Relaxed structures from a DFT study of N on Te's site at the coherent twin boundary on (111) in CdTe (F-43m)

They can include metastable forms and reference structures, such as a clean host or a free molecule. Learned potentials proposed many of the starting structures, and made any amorphous part.

A guest at one site (Cd120NTe119, charge -1), relaxed in r2SCAN:
240
Lattice="13.9106 -8.0313 0 0 16.0625 0 0 0 37.8799" pbc="T T T"
Cd 11.585 -4.059 0.036
Cd 6.942 -4.009 0.002
Cd 4.604 0.027 0.036
Cd 9.274 0 0.023
Cd 2.326 3.973 0.036
Cd 6.969 4.023 0.002
Cd 11.633 4.03 0.036
Cd 0 8.015 0.003
Cd 4.637 8.031 0.023
Cd 9.307 8.058 0.036
Cd 2.278 12.061 0.036
Cd 0.001 0 0.643
Te 6.947 -4.011 2.839
N 0.001 -0.001 2.83
Te 6.965 4.02 2.839
Te 0.001 8.02 2.839
Te 11.697 -4.134 2.861
Te 4.483 -0.032 2.861
Te 9.274 -0.001 2.859
Te 2.215 3.897 2.861
Te 11.642 4.164 2.861
Te 4.637 8.031 2.859
Te 9.428 7.999 2.861
Te 2.269 12.195 2.861
Cd 1.791 -1.035 3.552
Cd 0.001 2.066 3.554
Cd 12.121 6.996 3.552
Cd 9.293 -5.366 3.718
Cd 11.604 -1.425 3.74
Cd 6.876 -1.306 3.74
Cd 4.619 2.666 3.719
Cd 9.342 2.729 3.741
Cd 2.308 6.606 3.74
Cd 7.035 6.725 3.74
Cd 0.001 10.729 3.719
Cd 4.569 10.76 3.741
Te 2.263 -1.306 6.45
Te 11.649 6.725 6.45
Te 0.001 2.611 6.451
Te 9.288 -5.362 6.584
Te 11.591 -1.356 6.59
Te 6.942 -1.329 6.59
Te 4.624 2.669 6.584
Te 9.29 2.684 6.591
Te 2.321 6.675 6.591
Te 6.97 6.703 6.591
Te 0.001 10.724 6.584
Te 4.622 10.715 6.591
Cd 4.567 -2.637 7.449
Cd 0.001 5.272 7.449
Cd 9.345 5.395 7.449
Cd 11.629 -6.714 7.515
Cd 9.26 -2.691 7.519
Cd 2.284 1.317 7.515
Cd 11.612 1.333 7.519
Cd 6.952 1.357 7.519
Cd 4.652 5.34 7.519
Cd 2.3 9.364 7.519
Cd 6.961 9.389 7.519
Cd 0.001 13.427 7.515
Te 4.617 -2.665 10.329
Te 0.001 5.331 10.329
Te 9.295 5.366 10.329
Te 11.593 -6.693 10.374
Te 9.265 -2.676 10.379
Te 2.319 1.339 10.374
Te 6.962 1.346 10.379
Te 11.596 1.33 10.379
Te 4.647 5.356 10.379
Te 2.316 9.361 10.379
Te 6.95 9.377 10.379
Te 0.001 13.386 10.374
Cd 9.274 -5.354 11.316
Cd 11.604 -1.356 11.302
Cd 2.315 -1.336 11.321
Cd 6.935 -1.339 11.302
Cd 0.001 2.673 11.321
Cd 4.638 2.677 11.316
Cd 9.284 2.696 11.302
Cd 2.307 6.675 11.302
Cd 6.977 6.692 11.302
Cd 11.596 6.695 11.321
Cd 0.001 10.708 11.317
Cd 4.628 10.727 11.302
Te 9.274 -5.354 14.171
Te 2.32 -1.338 14.173
Te 6.951 -1.339 14.158
Te 11.597 -1.342 14.158
Te 0.001 2.678 14.173
Te 4.637 2.678 14.171
Te 9.276 2.683 14.158
Te 2.315 6.689 14.158
Te 6.961 6.692 14.158
Te 11.592 6.693 14.173
Te 0.001 10.709 14.171
Te 4.636 10.714 14.158
Cd 6.954 -4.014 15.115
Cd 11.592 -4.014 15.12
Cd 0 0 15.119
Cd 4.638 0.001 15.12
Cd 9.274 0.001 15.097
Cd 2.32 4.017 15.12
Cd 6.957 4.017 15.115
Cd 11.592 4.015 15.12
Cd 0.001 8.03 15.115
Cd 4.637 8.032 15.097
Cd 9.273 8.032 15.12
Cd 2.319 12.046 15.12
Te 6.955 -4.014 17.966
Te 11.592 -4.014 17.969
Te 0 0.001 17.969
Te 4.638 0.001 17.969
Te 9.274 0.001 17.953
Te 2.319 4.017 17.969
Te 6.956 4.017 17.966
Te 11.592 4.015 17.969
Te 0 8.031 17.966
Te 4.637 8.032 17.953
Te 9.273 8.033 17.969
Te 2.319 12.047 17.969
Cd 11.592 -6.692 18.921
Cd 4.637 -2.676 18.921
Cd 9.272 -2.673 18.918
Cd 2.319 1.34 18.921
Cd 6.959 1.339 18.918
Cd 11.59 1.336 18.918
Cd 0 5.355 18.921
Cd 4.639 5.359 18.918
Cd 9.274 5.355 18.921
Cd 2.321 9.368 18.918
Cd 6.952 9.37 18.918
Cd 0 13.386 18.921
Te 11.592 -6.692 21.768
Te 4.637 -2.676 21.767
Te 9.274 -2.674 21.765
Te 2.319 1.34 21.767
Te 6.957 1.339 21.765
Te 11.591 1.338 21.765
Te 0 5.355 21.767
Te 4.637 5.357 21.765
Te 9.274 5.355 21.767
Te 2.32 9.37 21.765
Te 6.954 9.37 21.765
Te 0 13.387 21.767
Cd 9.272 -5.352 22.721
Cd 2.319 -1.338 22.725
Cd 6.955 -1.338 22.726
Cd 11.593 -1.338 22.726
Cd 0 2.679 22.725
Cd 4.638 2.679 22.721
Cd 9.274 2.679 22.726
Cd 2.318 6.693 22.726
Cd 6.956 6.694 22.726
Cd 11.592 6.694 22.725
Cd 0 10.708 22.721
Cd 4.637 10.71 22.726
Te 9.275 -5.354 25.563
Te 2.319 -1.338 25.567
Te 6.954 -1.34 25.569
Te 11.595 -1.338 25.569
Te 0 2.678 25.567
Te 4.635 2.677 25.563
Te 9.273 2.681 25.569
Te 2.316 6.693 25.568
Te 6.957 6.691 25.568
Te 11.592 6.694 25.567
Te 0 10.711 25.563
Te 4.638 10.712 25.568
Cd 6.96 -4.018 26.538
Cd 11.592 -4.016 26.535
Cd 0 0.001 26.531
Cd 4.636 0.002 26.535
Cd 9.274 0.001 26.526
Cd 2.319 4.015 26.535
Cd 6.95 4.014 26.538
Cd 11.594 4.017 26.535
Cd 0 8.038 26.538
Cd 4.637 8.032 26.526
Cd 9.275 8.033 26.535
Cd 2.317 12.048 26.535
Te 6.971 -4.025 29.382
Te 11.595 -4.016 29.378
Te 0 0 29.374
Te 4.635 -0.002 29.378
Te 9.274 0 29.368
Te 2.316 4.015 29.378
Te 6.939 4.007 29.382
Te 11.592 4.018 29.378
Te 0 8.05 29.382
Te 4.637 8.031 29.368
Te 9.276 8.03 29.378
Te 2.319 12.05 29.378
Cd 2.315 -1.336 30.348
Cd 6.957 -1.342 30.332
Cd 11.595 -1.335 30.332
Cd 0 2.673 30.348
Cd 9.269 2.678 30.332
Cd 2.316 6.696 30.332
Cd 6.954 6.689 30.332
Cd 11.596 6.695 30.348
Cd 4.641 10.709 30.332
Cd 9.289 -5.363 30.367
Cd 4.622 2.669 30.367
Cd 0 10.726 30.367
Te 9.312 -5.376 33.204
Te 2.315 -1.337 33.182
Te 6.961 -1.346 33.164
Te 11.596 -1.331 33.164
Te 0 2.673 33.182
Te 4.599 2.655 33.204
Te 9.265 2.676 33.164
Te 2.315 6.7 33.164
Te 6.95 6.685 33.164
Te 11.595 6.694 33.182
Te 4.645 10.707 33.164
Te 0 10.752 33.204
Cd 4.637 -2.678 34.132
Cd 9.282 -2.684 34.125
Cd 6.946 1.334 34.124
Cd 11.593 1.348 34.124
Cd 4.628 5.348 34.125
Cd 0 5.354 34.132
Cd 9.273 5.354 34.132
Cd 2.318 9.38 34.125
Cd 6.965 9.365 34.124
Cd 11.632 -6.716 34.219
Cd 2.278 1.315 34.219
Cd 0 13.431 34.219
Te 4.621 -2.669 36.956
Te 9.284 -2.684 36.957
Te 6.945 1.332 36.956
Te 11.593 1.35 36.956
Te 0 5.335 36.956
Te 4.627 5.347 36.957
Te 9.29 5.363 36.956
Te 2.319 9.381 36.957
Te 6.966 9.363 36.956
Te 11.7 -6.755 37.053
Te 2.212 1.276 37.053
Te 0 13.509 37.053

A guest at one site (Cd120NTe119, charge -1), relaxed in r2SCAN:
240
Lattice="13.9106 -8.0313 0 0 16.0625 0 0 0 37.8799" pbc="T T T"
Cd 6.956 -4.016 -0.002
Cd 11.591 -4.015 -0.003
Cd -0.001 0.001 -0.002
Cd 4.637 0.001 -0.003
Cd 9.273 0.001 0.006
Cd 2.318 4.017 -0.003
Cd 6.953 4.016 -0.002
Cd 11.591 4.016 -0.003
Cd -0.001 8.033 -0.002
Cd 4.636 8.032 0.006
Cd 9.272 8.032 -0.003
Cd 2.318 12.047 -0.003
Te 6.956 -4.016 2.841
Te 11.592 -4.015 2.839
Te 0 0 2.84
Te 4.637 0 2.839
Te 9.273 0 2.85
Te 2.318 4.017 2.839
Te 6.953 4.015 2.841
Te 11.591 4.016 2.839
Te 0 8.033 2.841
Te 4.637 8.032 2.85
Te 9.273 8.031 2.839
Te 2.319 12.047 2.839
Cd 9.276 -5.355 3.803
Cd 2.319 -1.339 3.8
Cd 6.952 -1.34 3.806
Cd 11.595 -1.34 3.806
Cd 0 2.678 3.8
Cd 4.634 2.676 3.803
Cd 9.273 2.681 3.806
Cd 2.315 6.692 3.806
Cd 6.958 6.691 3.806
Cd 11.591 6.693 3.8
Cd 0 10.711 3.802
Cd 4.637 10.712 3.806
Te 9.279 -5.357 6.64
Te 2.317 -1.337 6.638
Te 6.947 -1.342 6.645
Te 11.6 -1.344 6.645
Te 0.001 2.675 6.638
Te 4.633 2.675 6.64
Te 9.276 2.687 6.645
Te 2.311 6.687 6.645
Te 6.965 6.689 6.645
Te 11.595 6.694 6.638
Te 0.001 10.714 6.64
Te 4.636 10.718 6.645
Cd 11.598 -6.696 7.616
Cd 4.625 -2.67 7.636
Cd 9.273 -2.676 7.601
Cd 2.314 1.336 7.616
Cd 6.957 1.34 7.601
Cd 11.593 1.337 7.601
Cd 0.001 5.34 7.636
Cd 4.639 5.355 7.601
Cd 9.287 5.361 7.636
Cd 2.319 9.368 7.601
Cd 6.955 9.371 7.6
Cd 0.001 13.392 7.616
Te 9.267 -2.677 10.439
Te 6.961 1.345 10.439
Te 11.597 1.33 10.439
Te 4.647 5.354 10.439
Te 2.316 9.362 10.439
Te 6.952 9.376 10.438
Te 11.597 -6.695 10.454
Te 4.601 -2.656 10.478
Te 2.317 1.336 10.454
Te 0.002 5.31 10.478
Te 9.313 5.375 10.478
Te 0.002 13.388 10.454
Cd 9.275 -5.355 11.408
Cd 6.948 -1.335 11.399
Cd 11.594 -1.349 11.399
Cd 4.638 2.676 11.408
Cd 9.283 2.682 11.399
Cd 2.319 6.682 11.399
Cd 6.966 6.696 11.399
Cd 0.001 10.707 11.408
Cd 4.63 10.713 11.399
Cd 2.279 -1.316 11.492
Cd 0.002 2.63 11.492
Cd 11.635 6.716 11.492
Te 9.292 -5.364 14.231
Te 11.594 -1.351 14.231
Te 6.947 -1.334 14.23
Te 4.622 2.667 14.231
Te 9.286 2.682 14.23
Te 2.32 6.681 14.23
Te 6.967 6.698 14.23
Te 0.002 10.727 14.231
Te 4.628 10.714 14.231
Te 2.213 -1.277 14.325
Te 0.002 2.553 14.325
Te 11.7 6.753 14.326
Cd 6.971 -4.024 15.156
Cd 11.635 -4.03 15.19
Cd 4.606 -0.029 15.19
Cd 9.275 0 15.178
Cd 2.279 4.001 15.19
Cd 6.943 4.007 15.156
Cd 11.586 4.057 15.19
Cd 0.002 8.047 15.156
Cd 4.639 8.03 15.178
Cd 9.308 8.002 15.19
Cd 2.329 12.089 15.19
Cd 0.001 -0.001 15.794
Te 11.643 -4.164 18.014
Te 6.965 -4.021 17.993
N 0.001 0 17.981
Te 4.485 0.03 18.014
Te 9.275 0 18.013
Te 2.269 3.867 18.014
Te 6.947 4.01 17.993
Te 11.696 4.133 18.015
Te 0.001 8.041 17.993
Te 4.638 8.031 18.013
Te 9.429 8.061 18.015
Te 2.216 12.164 18.014
Cd 12.122 -6.997 18.703
Cd 1.791 1.034 18.703
Cd 0.001 13.995 18.704
Cd 4.62 -2.667 18.875
Cd 9.343 -2.73 18.895
Cd 6.876 1.305 18.895
Cd 11.605 1.424 18.895
Cd 0.001 5.333 18.875
Cd 4.569 5.301 18.895
Cd 9.292 5.364 18.875
Cd 7.036 9.336 18.895
Cd 2.308 9.455 18.895
Te 11.648 -6.725 21.601
Te 2.263 1.306 21.6
Te 0 13.45 21.601
Te 4.625 -2.67 21.74
Te 9.29 -2.684 21.745
Te 6.941 1.329 21.745
Te 11.591 1.356 21.745
Te 0 5.34 21.74
Te 4.622 5.347 21.745
Te 9.286 5.361 21.74
Te 2.32 9.387 21.745
Te 6.97 9.36 21.745
Cd 9.345 -5.396 22.599
Cd 4.566 2.636 22.599
Cd 0 10.791 22.599
Cd 6.953 -1.357 22.67
Cd 2.282 -1.317 22.661
Cd 11.61 -1.332 22.67
Cd 0 2.635 22.661
Cd 9.26 2.689 22.67
Cd 2.302 6.699 22.67
Cd 6.959 6.675 22.67
Cd 11.629 6.714 22.661
Cd 4.651 10.72 22.67
Te 9.295 -5.367 25.474
Te 2.315 -1.337 25.514
Te 6.958 -1.344 25.525
Te 11.595 -1.333 25.525
Te 0 2.674 25.515
Te 4.615 2.665 25.474
Te 9.267 2.677 25.525
Te 2.315 6.698 25.525
Te 6.952 6.687 25.525
Te 11.595 6.694 25.515
Te 0 10.733 25.474
Te 4.642 10.708 25.525
Cd 6.98 -4.03 26.448
Cd 6.929 4.001 26.447
Cd -0.001 8.061 26.448
Cd 11.592 -4.019 26.459
Cd -0.001 0 26.469
Cd 4.634 0.001 26.459
Cd 9.273 0 26.468
Cd 2.317 4.013 26.459
Cd 11.594 4.018 26.459
Cd 4.636 8.031 26.468
Cd 9.276 8.032 26.459
Cd 2.316 12.049 26.459
Te 6.962 -4.02 29.311
Te 11.591 -4.015 29.32
Te -0.001 0 29.328
Te 4.636 0 29.319
Te 9.273 0 29.326
Te 2.318 4.016 29.32
Te 6.946 4.011 29.311
Te 11.591 4.015 29.319
Te -0.001 8.041 29.311
Te 4.636 8.032 29.326
Te 9.272 8.032 29.32
Te 2.318 12.047 29.319
Cd 9.275 -5.355 30.275
Cd 2.319 -1.339 30.27
Cd 6.954 -1.344 30.266
Cd 11.596 -1.336 30.266
Cd -0.001 2.679 30.27
Cd 4.633 2.676 30.275
Cd 9.268 2.68 30.266
Cd 2.313 6.696 30.266
Cd 6.954 6.688 30.266
Cd 11.589 6.692 30.27
Cd -0.001 10.712 30.275
Cd 4.64 10.712 30.266
Te 9.272 -5.354 33.124
Te 13.909 -5.353 33.12
Te 2.318 -1.339 33.12
Te 6.954 -1.339 33.117
Te 11.592 -1.338 33.117
Te 4.635 2.677 33.124
Te 9.271 2.678 33.117
Te 13.909 2.678 33.123
Te 2.316 6.694 33.117
Te 6.954 6.692 33.117
Te 11.59 6.693 33.12
Te 4.637 10.71 33.117
Cd 11.592 -6.693 34.074
Cd 4.637 -2.677 34.074
Cd 9.273 -2.674 34.073
Cd 2.316 1.338 34.074
Cd 6.955 1.337 34.073
Cd 11.589 1.339 34.073
Cd -0.001 5.356 34.074
Cd 4.635 5.357 34.073
Cd 9.271 5.354 34.074
Cd 2.319 9.37 34.073
Cd 6.952 9.368 34.073
Cd -0.001 13.387 34.074
Te 11.591 -6.692 36.92
Te 4.637 -2.677 36.92
Te 9.273 -2.674 36.92
Te 2.317 1.339 36.92
Te 6.956 1.338 36.92
Te 11.589 1.338 36.92
Te -0.001 5.356 36.92
Te 4.636 5.357 36.92
Te 9.272 5.354 36.92
Te 2.319 9.369 36.92
Te 6.953 9.369 36.92
Te -0.001 13.386 36.92
